Relaxed structures from a DFT study of interstitial H in amorphous In-Zn oxide (In:Zn = 5:1)

They can include metastable forms and reference structures, such as a clean host or a free molecule. Learned potentials proposed many of the starting structures, and made any amorphous part.

A periodic cell (HIn60O102Zn12, charge +1), relaxed in HSE06:
175
Lattice="13.2563 0 0 0 13.2563 0 0 0 13.2563" pbc="T T T"
O 3.255 12.344 0.035
O 2.419 1.929 0.117
In 11.898 6.136 0.113
In 1.557 8.313 0.09
O 10.076 1.552 0.229
In 1.077 3.647 0.726
O 10.856 11.923 0.704
O 7.404 7.223 0.821
O 11.391 8.184 0.929
O 3.163 9.647 0.889
O 0.296 9.831 0.924
In 11.92 0.671 0.968
In 4.153 0.905 1.027
O 9.937 5.915 0.962
O 7.772 3.712 1.098
In 3.911 5.209 1.091
Zn 9.341 8.126 1.082
O 0.646 13.009 1.167
O 2.623 6.986 1.342
In 1.802 11.253 1.27
In 6.541 11.068 1.54
O 13.142 2.3 1.881
O 4.852 3.243 1.945
In 9.308 2.4 1.972
O 13.017 5.314 1.993
O 2.325 4.321 2.287
In 3.793 8.411 2.404
O 5.392 12.792 2.374
O 4.897 6.468 2.646
O 5.801 9.301 2.626
O 8.14 11.856 2.607
O 10.54 0.651 2.739
O 3.037 1.115 2.837
Zn 1.365 6.19 2.779
In 12.246 8.484 2.844
In 10.239 11.717 2.807
In 6.611 3.774 2.938
In 6.835 7.251 2.856
In 0.919 0.708 3.041
O 8.828 7.798 2.953
O 10.396 3.79 3.111
In 9.709 5.78 3.064
O 7.662 1.985 3.193
O 10.711 9.791 3.244
O 2.467 11.27 3.214
In 12.456 3.755 3.301
O 0.881 8.092 3.369
In 3.455 3.117 3.529
O 7.686 5.41 3.52
In 7.077 0.094 3.565
O 12.756 12.406 3.638
O 11.199 7.015 4.066
In 3.796 12.715 4.082
O 12.925 1.887 4.459
O 3.686 8.467 4.453
O 5.082 4.183 4.555
O 2.328 5.954 4.575
In 11.364 0.477 4.678
In 9.501 8.701 4.679
In 5.694 9.541 4.75
In 0.938 11.219 4.659
In 4.347 6.372 4.755
O 7.752 9.9 4.864
O 1.842 13.134 4.962
Zn 1.783 8.048 5.117
O 5.213 11.511 5.062
O 10.274 11.999 5.068
O 2.233 2.929 5.232
O 12.715 4.606 5.237
O 6.068 7.533 5.27
O 12.639 9.881 5.388
O 7.673 0.038 5.528
O 4.676 0.916 5.472
O 8.003 3.574 6.032
In 11.708 6.485 6.05
H 0.027 9.454 5.976
In 0.801 1.247 6.111
In 1.427 4.858 6.082
O 9.447 7 6.088
O 1.846 9.895 6.059
In 8.527 11.345 6.09
O 10.503 1.712 6.154
Zn 11.667 3.34 6.375
In 6.08 4.324 6.361
O 0.621 6.862 6.49
O 9.875 9.709 6.562
In 8.432 1.708 6.719
In 3.532 2.171 6.679
In 11.482 11.037 6.722
In 5.783 12.82 6.706
O 12.66 12.877 6.686
O 4.336 5.904 6.869
In 8.932 5.182 7.031
O 10.931 4.82 7.342
O 12.911 2.363 7.487
O 7.03 5.731 7.489
In 5.758 7.376 7.535
O 2.193 0.993 7.729
O 4.96 3.201 7.672
In 2.929 10.245 7.722
O 7.249 11.592 7.682
O 2.196 3.916 7.804
O 6.864 0.974 7.936
O 11.495 7.583 7.868
In 9.275 8.164 7.915
In 11.3 0.833 8.044
O 4.474 11.73 7.957
O 10.138 12.13 8.143
O 7.179 8.686 8.203
In 0.189 7.499 8.437
O 4.398 8.866 8.397
Zn 0.45 12.381 8.393
O 12.548 10.725 8.614
O 9.428 1.435 8.664
In 3.815 4.904 8.729
In 1.103 2.211 9.049
O 9.2 6.183 9.035
O 1.614 8.804 9.02
In 6.134 10.348 9.032
O 7.582 3.536 9.096
O 1.979 11.514 9.123
In 8.256 12.9 9.207
In 5.927 2.289 9.339
O 12.852 0.573 9.426
In 11.12 5.433 9.573
O 13.149 5.808 9.555
O 5.403 6.159 9.576
O 9.573 9.171 9.679
In 10.798 10.762 9.797
In 3.695 12.64 9.768
In 7.357 5.501 9.9
In 3.368 8.176 10.136
O 5.4 0.486 10.189
O 2.83 6.14 10.226
O 10.931 3.449 10.316
O 4.495 3.567 10.306
O 7.543 11.274 10.329
In 9.011 2.724 10.424
In 0.713 10.244 10.443
O 4.564 10.821 10.506
O 2.5 0.905 10.643
O 1.147 3.298 10.729
O 10.446 12.388 11.049
O 8.172 0.911 11.07
Zn 12.246 13.053 11.11
O 12.031 9.684 11.202
In 1.085 5.399 11.252
In 9.604 7.935 11.265
Zn 4.584 5.867 11.399
Zn 12.349 2.919 11.502
O 10.8 6.333 11.508
O 7.753 6.938 11.472
In 3.16 2.754 11.6
O 7.83 4.092 11.631
O 2.247 9.333 11.601
O 0.433 11.877 11.702
Zn 6.391 0.28 11.845
O 4.601 7.948 11.837
Zn 7.788 10.565 12.068
O 12.745 1.226 12.342
In 1.509 0.24 12.432
O 0.375 6.964 12.449
In 4.16 10.187 12.393
Zn 6.367 7.9 12.601
In 9.305 13.089 12.634
O 12.871 4.36 12.656
O 2.605 4.591 12.687
O 5.355 1.681 12.792
O 9.315 9.426 12.763
O 5.461 5.139 12.946
Zn 6.335 3.33 12.956
O 6.174 9.925 13.079
O 7.425 12.327 13.092
In 8.176 5.472 13.159
In 11.663 10.09 13.181

A periodic cell (HIn60O102Zn12, charge +1), relaxed in r2SCAN:
175
Lattice="13.2563 0 0 0 13.2563 0 0 0 13.2563" pbc="T T T"
O 2.382 1.98 0.106
In 11.876 6.168 0.138
O 10.043 1.581 0.195
In 1.543 8.288 0.225
In 0.904 3.518 0.68
O 10.768 11.975 0.668
O 7.418 7.384 0.789
O 11.377 8.241 0.869
In 11.875 0.643 0.968
In 4.023 5.264 1.016
O 9.913 5.971 1.002
O 3.127 9.641 0.982
Zn 9.364 8.246 1.122
O 0.253 9.859 1.065
In 4.219 1.282 1.183
O 7.794 3.744 1.151
O 0.679 13.041 1.181
O 2.784 6.956 1.268
In 1.805 11.279 1.363
In 6.359 11.163 1.544
O 13.024 2.253 1.883
O 2.351 4.261 1.929
O 12.95 5.147 1.941
In 9.271 2.358 2.005
O 4.856 3.304 1.978
O 5.303 12.932 2.35
Zn 1.418 5.951 2.58
In 3.72 8.45 2.554
O 10.528 0.691 2.735
O 4.894 6.53 2.75
O 7.961 11.714 2.731
In 6.816 7.3 2.785
In 12.356 8.651 2.777
O 5.775 9.351 2.781
In 10.085 11.768 2.755
O 3.015 1.292 2.891
O 0.911 7.763 2.946
In 6.644 3.773 3.026
O 8.789 7.902 3.01
In 0.916 0.792 3.055
In 9.688 5.834 3.086
O 10.709 9.841 3.106
O 7.585 1.906 3.201
O 10.281 3.812 3.186
In 12.331 3.692 3.339
O 2.569 11.204 3.303
In 3.368 3.389 3.578
O 7.662 5.494 3.569
O 12.772 12.437 3.565
In 7.016 0.017 3.755
O 11.204 7.088 4.098
In 3.814 12.799 4.066
O 2.493 5.335 4.305
O 12.894 1.908 4.477
O 5.157 4.191 4.587
O 3.248 8.318 4.567
In 0.899 11.297 4.633
In 11.391 0.383 4.746
In 9.742 8.752 4.664
In 4.228 6.43 4.811
Zn 1.373 7.987 4.845
O 10.124 12.04 4.833
O 13.198 9.4 4.879
In 6.135 9.7 4.851
O 5.521 11.66 4.893
O 1.867 13.2 4.896
O 12.697 4.601 5.246
O 2.235 2.771 5.278
O 4.764 0.87 5.505
O 5.832 7.761 5.473
O 8.092 9.738 5.531
O 7.784 0.075 5.678
In 1.47 4.644 6.021
In 11.856 6.484 6.035
In 0.798 1.234 6.139
O 8.024 3.652 6.061
O 10.515 1.764 6.166
O 9.564 7.153 6.267
In 6.099 4.431 6.412
O 0.964 6.671 6.355
In 8.94 11.476 6.395
Zn 11.667 3.355 6.451
O 10.62 9.775 6.487
O 12.608 12.972 6.615
In 3.585 2.078 6.721
O 1.313 10.88 6.674
In 5.898 12.804 6.749
In 8.472 1.776 6.781
O 4.293 5.817 6.868
In 12.745 9.787 6.949
In 8.991 5.192 7.073
H 10.621 9.011 7.091
O 11.022 4.936 7.381
O 12.96 2.421 7.524
O 7.079 5.969 7.456
In 5.496 7.409 7.609
O 12.185 7.871 7.589
O 5.017 3.186 7.66
O 7.265 11.514 7.729
O 2.231 0.886 7.779
O 2.219 3.784 7.83
In 8.669 8.026 7.931
In 2.855 10.364 7.899
In 11.316 0.763 8.012
O 6.918 0.972 8.03
O 4.473 11.778 7.967
O 9.953 12.184 8.155
Zn 0.527 12.357 8.218
In 0.747 7.068 8.424
O 4.22 8.892 8.396
O 6.865 8.63 8.568
O 9.49 1.509 8.714
In 3.77 4.836 8.751
O 12.556 10.815 8.777
O 9.191 6.165 9.045
O 1.509 8.908 8.985
In 1.121 2.149 9.096
O 7.598 3.625 9.067
In 6.063 10.469 9.138
In 8.247 12.958 9.299
O 12.879 0.517 9.411
In 5.972 2.301 9.36
O 9.668 9.049 9.392
O 1.925 11.586 9.376
O 13.075 5.689 9.59
O 5.29 6.12 9.625
In 11.073 5.424 9.691
O 2.462 6.326 9.694
In 10.667 10.805 9.672
In 3.65 12.706 9.793
In 7.318 5.556 9.955
O 5.382 0.483 10.232
In 3.294 8.232 10.193
O 4.545 3.545 10.286
In 9.019 2.761 10.439
O 10.946 3.448 10.358
O 7.586 11.272 10.402
In 0.565 10.221 10.492
O 4.48 10.804 10.509
O 2.45 0.933 10.691
O 1.196 3.308 10.765
O 10.356 12.456 10.958
O 8.071 0.993 11.102
Zn 12.191 13.055 11.07
In 1.122 5.412 11.248
In 9.716 8.114 11.248
O 11.756 9.601 11.183
Zn 12.402 2.891 11.442
O 7.783 7.057 11.434
Zn 4.608 5.83 11.492
In 3.225 2.748 11.609
O 7.87 4.145 11.641
O 10.738 6.377 11.56
O 2.14 9.326 11.668
O 4.543 7.869 11.832
Zn 6.309 0.322 11.911
O 0.166 11.758 11.895
Zn 7.705 10.598 12.164
O 12.749 1.217 12.331
O 2.991 4.854 12.303
In 1.472 0.176 12.439
In 4.007 10.31 12.44
O 0.392 6.959 12.482
Zn 6.342 7.977 12.538
O 12.876 4.384 12.579
In 9.25 13.12 12.607
O 5.291 1.828 12.748
O 9.237 9.517 12.773
Zn 6.457 3.35 12.96
O 5.709 5.222 13.014
O 6.033 9.976 13.101
O 7.337 12.403 13.142
In 8.15 5.576 13.169
In 11.708 10.206 13.157
O 3.16 12.229 13.179

A periodic cell (HIn60O102Zn12, charge +1), relaxed in HSE06:
175
Lattice="13.2563 0 0 0 13.2563 0 0 0 13.2563" pbc="T T T"
O 2.401 1.983 0.099
In 11.898 6.174 0.145
O 10.046 1.554 0.215
In 1.553 8.279 0.239
In 0.914 3.521 0.7
O 10.798 11.962 0.683
O 7.434 7.342 0.769
O 11.392 8.276 0.863
In 11.888 0.634 0.981
In 4.011 5.263 1.012
O 9.956 5.973 1.005
O 3.138 9.616 0.992
Zn 9.382 8.283 1.124
O 0.287 9.857 1.07
In 4.254 1.364 1.212
O 7.822 3.777 1.168
O 0.696 13.031 1.19
O 2.787 6.951 1.29
In 1.832 11.271 1.36
In 6.372 11.184 1.53
O 13.047 2.24 1.885
O 2.373 4.251 1.934
O 12.97 5.111 1.941
In 9.282 2.358 2.002
O 4.877 3.338 2.009
O 5.322 12.95 2.351
In 3.774 8.433 2.535
Zn 1.423 5.942 2.59
O 10.543 0.686 2.73
O 7.968 11.753 2.699
O 4.922 6.537 2.759
In 6.84 7.291 2.75
In 12.342 8.678 2.779
O 5.803 9.346 2.772
In 10.083 11.768 2.759
O 3.035 1.314 2.892
In 6.672 3.791 3.04
O 0.839 7.725 2.955
O 8.797 7.901 2.992
In 0.936 0.787 3.055
In 9.7 5.832 3.072
O 10.704 9.847 3.132
O 7.595 1.919 3.184
O 10.297 3.814 3.162
In 12.335 3.677 3.335
O 2.569 11.255 3.297
In 3.39 3.414 3.598
O 7.688 5.506 3.571
O 12.798 12.452 3.586
In 7.034 0.031 3.742
O 11.163 7.078 4.132
In 3.827 12.819 4.061
O 2.522 5.34 4.313
O 12.895 1.908 4.466
O 3.24 8.303 4.516
O 5.188 4.199 4.598
In 0.926 11.322 4.646
In 11.398 0.387 4.735
In 9.715 8.745 4.665
In 4.242 6.45 4.82
Zn 1.368 7.994 4.825
In 6.131 9.713 4.834
O 10.101 12.082 4.825
O 13.222 9.437 4.871
O 5.5 11.659 4.894
O 1.879 13.227 4.896
O 12.71 4.597 5.232
O 2.241 2.784 5.271
O 8.091 9.805 5.433
O 4.741 0.857 5.532
O 5.794 7.806 5.508
O 7.758 0.095 5.669
In 1.473 4.65 6.007
In 11.874 6.478 6.026
In 0.778 1.243 6.125
O 8.016 3.654 6.113
O 10.504 1.754 6.157
O 9.521 7.212 6.316
Zn 11.651 3.361 6.442
In 6.086 4.419 6.439
O 0.964 6.664 6.357
In 8.933 11.483 6.378
O 10.616 9.784 6.462
O 12.605 12.977 6.608
In 3.558 2.067 6.716
O 1.323 10.874 6.684
In 5.889 12.795 6.743
In 8.464 1.769 6.784
O 4.305 5.819 6.871
In 12.732 9.807 6.925
In 8.981 5.237 7.036
H 10.602 8.999 7.03
O 11.001 4.96 7.337
O 12.935 2.416 7.511
O 7.065 5.954 7.472
O 12.199 7.887 7.544
O 4.988 3.167 7.649
In 5.499 7.41 7.617
O 7.257 11.507 7.699
O 2.186 0.909 7.763
O 2.198 3.802 7.813
In 2.856 10.368 7.92
In 11.304 0.749 7.989
O 6.91 0.956 8.037
In 8.675 8.004 8.026
O 4.474 11.778 7.995
O 9.939 12.169 8.158
Zn 0.53 12.358 8.221
In 0.732 7.081 8.414
O 4.2 8.875 8.4
O 6.858 8.643 8.556
O 9.487 1.503 8.697
In 3.749 4.833 8.738
O 12.559 10.804 8.77
O 9.181 6.117 9.049
O 1.506 8.9 8.996
In 1.085 2.151 9.069
O 7.534 3.59 9.122
In 6.057 10.478 9.122
In 5.92 2.277 9.349
In 8.239 12.951 9.284
O 12.855 0.518 9.393
O 9.684 9.041 9.442
O 1.931 11.581 9.387
O 13.04 5.744 9.606
O 5.284 6.081 9.632
In 11.055 5.416 9.716
O 2.444 6.317 9.688
In 10.683 10.799 9.672
In 3.657 12.676 9.853
In 7.304 5.527 9.971
In 3.279 8.213 10.187
O 5.364 0.49 10.262
O 4.474 3.508 10.257
In 8.997 2.746 10.423
O 10.913 3.455 10.384
O 7.567 11.279 10.375
In 0.574 10.217 10.49
O 4.492 10.787 10.519
O 2.43 0.909 10.702
O 1.155 3.306 10.727
O 10.377 12.42 10.974
O 8.11 0.968 11.095
Zn 12.206 13.052 11.064
In 1.098 5.412 11.239
O 11.775 9.609 11.194
In 9.734 8.122 11.293
O 7.799 7.04 11.418
Zn 12.38 2.887 11.468
Zn 4.572 5.817 11.487
In 3.148 2.754 11.578
O 10.742 6.384 11.577
O 7.897 4.152 11.657
O 2.135 9.293 11.669
O 4.544 7.867 11.813
Zn 6.342 0.343 11.924
O 0.165 11.744 11.896
Zn 7.681 10.601 12.14
O 12.748 1.202 12.341
O 2.947 4.846 12.295
In 4.003 10.263 12.434
In 1.475 0.16 12.455
O 0.408 6.94 12.516
Zn 6.352 7.948 12.523
O 12.896 4.378 12.589
In 9.277 13.106 12.603
O 5.358 1.822 12.804
O 9.196 9.505 12.768
Zn 6.474 3.383 12.982
O 5.665 5.218 13.008
O 6.023 9.98 13.114
In 11.782 10.24 13.149
O 3.118 12.153 13.126
O 7.376 12.388 13.129
In 8.218 5.574 13.157

A periodic cell (HIn60O102Zn12, charge -1), relaxed in r2SCAN:
175
Lattice="13.2563 0 0 0 13.2563 0 0 0 13.2563" pbc="T T T"
O 2.426 1.807 0.124
O 10.042 1.622 0.174
In 11.878 6.127 0.192
In 1.518 8.272 0.264
In 1.045 3.484 0.627
O 10.765 12.01 0.654
O 7.388 7.328 0.838
O 11.349 8.248 0.847
In 11.883 0.67 0.952
In 3.937 5.167 1.044
O 9.916 5.945 1.024
O 3.123 9.594 0.995
O 7.747 3.763 1.124
O 0.238 9.871 1.074
In 4.237 1.276 1.208
Zn 9.351 8.305 1.185
O 0.666 12.991 1.182
O 2.774 6.897 1.261
In 1.827 11.242 1.394
In 6.342 11.191 1.531
O 13.075 2.259 1.841
In 9.258 2.382 1.984
O 4.815 3.294 1.98
O 12.911 5.227 1.994
O 2.265 4.21 2.123
O 5.285 12.938 2.355
Zn 1.39 5.956 2.636
In 3.707 8.394 2.55
O 10.534 0.718 2.709
O 5.73 9.359 2.744
O 7.963 11.797 2.653
In 10.076 11.79 2.74
O 4.872 6.494 2.786
In 12.318 8.642 2.758
O 3.014 1.268 2.931
In 6.792 7.286 2.856
O 0.941 7.834 2.873
In 0.915 0.762 3.042
In 6.62 3.767 3.008
O 8.767 7.881 3.03
O 10.643 9.84 3.031
In 9.684 5.834 3.105
O 7.568 1.901 3.155
O 10.288 3.803 3.164
In 12.353 3.678 3.293
O 2.526 11.195 3.351
O 7.657 5.463 3.578
O 12.756 12.416 3.559
In 3.369 3.357 3.664
In 7.008 0.02 3.758
O 11.212 7.113 4.016
In 3.778 12.806 4.11
O 12.903 1.877 4.448
O 2.509 5.357 4.396
O 5.175 4.095 4.595
O 3.224 8.348 4.581
In 11.391 0.389 4.722
In 9.708 8.795 4.662
In 0.836 11.28 4.696
Zn 1.32 8.059 4.795
In 6.05 9.733 4.807
O 10.111 12.069 4.817
In 4.216 6.461 4.852
O 13.033 9.407 4.853
O 5.482 11.707 4.889
O 1.834 13.165 4.929
O 12.648 4.527 5.229
O 8.025 9.918 5.234
O 2.187 2.776 5.322
O 5.886 7.756 5.365
O 4.706 0.904 5.558
O 7.756 0.103 5.679
In 11.788 6.466 5.969
In 0.791 1.228 6.145
O 8.075 3.639 6.055
In 1.414 4.68 6.052
O 0.702 6.711 6.098
O 9.584 7.042 6.137
O 10.519 1.731 6.167
In 6.135 4.392 6.405
In 8.929 11.447 6.379
Zn 11.651 3.327 6.456
O 10.288 9.69 6.604
O 12.612 12.925 6.591
O 1.209 10.689 6.698
In 8.476 1.776 6.796
In 3.553 2.14 6.79
O 4.453 5.822 6.841
In 5.874 12.844 6.764
In 12.396 9.727 6.904
In 9.026 5.204 7.092
O 11.057 4.907 7.413
O 12.941 2.379 7.542
O 7.13 5.881 7.464
In 5.695 7.419 7.569
O 5.015 3.228 7.701
O 12.094 7.792 7.658
O 7.26 11.57 7.723
O 2.228 0.864 7.785
O 2.239 3.777 7.831
In 9.136 8.239 7.842
In 2.841 10.282 7.883
O 4.441 11.742 7.916
In 11.313 0.724 8.001
H 2.413 6.427 7.984
O 6.902 1.017 8.054
Zn 0.493 12.232 8.165
O 9.955 12.191 8.166
In 0.749 7.082 8.255
O 7.126 8.722 8.255
O 4.337 8.881 8.405
O 9.504 1.516 8.72
In 3.742 4.955 8.752
O 12.522 10.721 8.765
O 9.306 6.282 9.017
In 1.102 2.071 9.117
O 7.638 3.656 9.078
O 1.579 8.827 9.059
In 6.103 10.392 9.079
O 1.912 11.53 9.346
In 8.233 12.975 9.286
O 12.875 0.423 9.381
In 5.966 2.381 9.391
O 13.192 5.779 9.622
O 5.41 6.2 9.553
O 9.547 9.163 9.609
In 11.171 5.466 9.672
In 10.672 10.831 9.718
In 3.648 12.665 9.748
In 7.419 5.644 9.892
O 5.307 0.565 10.223
In 3.322 8.208 10.198
O 10.968 3.483 10.35
O 4.502 3.623 10.324
In 9.042 2.789 10.438
O 2.884 6.148 10.423
O 7.512 11.325 10.399
In 0.573 10.159 10.493
O 4.515 10.811 10.487
O 2.427 0.873 10.681
O 1.14 3.26 10.753
O 10.343 12.481 10.979
O 8.06 1.027 11.087
Zn 12.194 13.043 11.066
O 11.77 9.585 11.218
In 1.11 5.373 11.343
In 9.78 8.107 11.346
Zn 4.641 5.92 11.416
Zn 12.401 2.887 11.46
O 7.831 7.058 11.477
In 3.224 2.668 11.609
O 7.863 4.177 11.633
O 10.771 6.344 11.578
O 2.139 9.292 11.695
O 4.647 8.022 11.819
Zn 6.286 0.329 11.866
O 0.15 11.719 11.875
Zn 7.712 10.624 12.14
O 12.757 1.188 12.316
In 1.482 0.087 12.442
In 4.032 10.234 12.418
O 0.365 6.941 12.546
O 12.845 4.34 12.643
Zn 6.401 8.005 12.584
In 9.228 13.158 12.611
O 5.291 1.836 12.747
O 2.635 4.473 12.677
O 9.207 9.537 12.825
Zn 6.421 3.397 12.898
O 5.54 5.204 12.946
O 6.069 10.003 13.113
O 7.318 12.441 13.113
In 8.188 5.582 13.167
In 11.723 10.237 13.175
O 3.153 12.128 13.166

A periodic cell (HIn60O102Zn12, charge -1), relaxed in HSE06:
175
Lattice="13.2563 0 0 0 13.2563 0 0 0 13.2563" pbc="T T T"
O 2.444 1.818 0.122
O 10.05 1.587 0.195
In 11.894 6.143 0.183
In 1.528 8.264 0.3
In 1.013 3.517 0.656
O 10.79 11.985 0.671
O 7.392 7.276 0.804
O 11.362 8.288 0.848
In 11.898 0.653 0.965
In 3.91 5.147 1.026
O 9.95 5.97 1.02
O 3.132 9.58 1.01
O 7.781 3.787 1.136
O 0.269 9.875 1.077
In 4.256 1.331 1.223
Zn 9.364 8.315 1.164
O 0.68 12.99 1.196
O 2.803 6.895 1.289
In 1.845 11.241 1.396
In 6.357 11.21 1.521
O 13.086 2.245 1.846
In 9.271 2.372 1.979
O 4.838 3.328 1.987
O 12.95 5.161 1.967
O 2.292 4.198 2.127
O 5.305 12.952 2.349
In 3.766 8.389 2.538
Zn 1.404 5.943 2.645
O 10.549 0.705 2.706
O 5.767 9.352 2.749
O 7.965 11.803 2.651
In 10.072 11.788 2.747
In 6.815 7.27 2.797
O 0.872 7.795 2.849
In 12.296 8.66 2.764
O 3.037 1.284 2.933
O 4.901 6.521 2.853
In 0.934 0.762 3.047
In 6.646 3.768 3.016
O 8.768 7.891 3.009
O 7.583 1.901 3.133
O 10.3 3.81 3.128
In 9.688 5.833 3.087
O 10.647 9.852 3.082
In 12.35 3.66 3.293
O 2.525 11.246 3.345
O 7.676 5.472 3.569
O 12.778 12.427 3.581
In 7.021 0.028 3.748
In 3.4 3.38 3.676
O 11.188 7.098 4.028
In 3.787 12.826 4.108
O 12.902 1.874 4.439
O 2.55 5.361 4.402
O 3.18 8.364 4.524
O 5.222 4.014 4.607
In 11.399 0.385 4.717
In 9.694 8.783 4.666
In 0.861 11.301 4.707
Zn 1.288 8.056 4.763
In 6.069 9.752 4.801
O 10.081 12.105 4.812
In 4.194 6.538 4.895
O 13.05 9.438 4.853
O 5.479 11.71 4.882
O 1.841 13.191 4.928
O 12.652 4.521 5.214
O 8.033 9.91 5.242
O 2.19 2.787 5.305
O 5.791 7.85 5.487
O 4.677 0.877 5.593
O 7.731 0.121 5.67
In 1.417 4.684 6.026
In 11.794 6.461 5.964
In 0.776 1.241 6.133
O 8.068 3.643 6.104
O 0.704 6.695 6.084
O 10.511 1.723 6.157
O 9.567 7.071 6.154
In 6.118 4.388 6.42
In 8.935 11.446 6.374
Zn 11.64 3.33 6.452
O 10.29 9.698 6.599
O 12.609 12.937 6.587
O 1.232 10.699 6.702
In 8.468 1.768 6.791
In 3.53 2.141 6.776
O 4.448 5.817 6.846
In 5.869 12.834 6.761
In 12.395 9.738 6.892
In 9.014 5.235 7.075
O 11.038 4.925 7.38
O 12.923 2.376 7.531
O 7.116 5.88 7.459
In 5.678 7.416 7.62
O 12.123 7.804 7.611
O 4.992 3.212 7.69
O 7.255 11.556 7.693
O 2.193 0.895 7.769
O 2.22 3.804 7.803
In 9.106 8.259 7.837
In 2.842 10.289 7.908
O 4.451 11.738 7.95
In 11.301 0.716 7.982
H 2.408 6.465 7.98
O 6.897 1 8.056
In 0.743 7.088 8.248
Zn 0.498 12.235 8.166
O 9.943 12.188 8.173
O 7.116 8.71 8.314
O 4.315 8.879 8.445
O 9.498 1.515 8.698
In 3.722 4.94 8.745
O 12.526 10.722 8.752
O 9.293 6.252 9.014
In 1.071 2.067 9.098
O 7.575 3.628 9.119
O 1.564 8.83 9.071
In 6.093 10.403 9.074
In 8.22 12.968 9.268
O 12.854 0.43 9.365
In 5.918 2.357 9.377
O 1.924 11.534 9.357
O 13.157 5.821 9.631
O 5.406 6.154 9.55
O 9.619 9.134 9.586
In 11.149 5.462 9.685
In 10.688 10.828 9.714
In 3.663 12.648 9.801
In 7.413 5.619 9.891
O 5.311 0.562 10.245
In 3.287 8.191 10.207
O 4.435 3.579 10.299
In 9.018 2.774 10.414
O 10.931 3.491 10.363
O 2.863 6.136 10.412
O 7.529 11.309 10.363
In 0.584 10.167 10.497
O 4.54 10.825 10.518
O 2.416 0.86 10.69
O 1.108 3.261 10.716
O 10.381 12.444 10.998
O 8.105 0.997 11.077
Zn 12.222 13.041 11.065
O 11.799 9.611 11.222
In 1.081 5.376 11.331
In 9.756 8.105 11.332
Zn 4.626 5.924 11.4
Zn 12.372 2.883 11.474
O 7.833 7.031 11.456
In 3.14 2.688 11.588
O 7.886 4.173 11.644
O 10.767 6.365 11.582
O 2.134 9.269 11.709
O 4.649 8.018 11.796
Zn 6.323 0.355 11.884
O 0.176 11.724 11.878
Zn 7.683 10.625 12.12
O 12.755 1.183 12.329
In 4.024 10.21 12.421
In 1.494 0.09 12.464
O 12.834 4.348 12.628
O 0.389 6.928 12.582
Zn 6.409 7.989 12.563
In 9.262 13.141 12.6
O 2.573 4.474 12.677
O 5.358 1.82 12.802
O 9.154 9.495 12.793
Zn 6.432 3.419 12.927
O 5.482 5.183 12.933
In 8.255 5.569 13.144
O 6.052 10.008 13.131
O 3.126 12.085 13.145
O 7.366 12.42 13.102
In 11.789 10.258 13.164
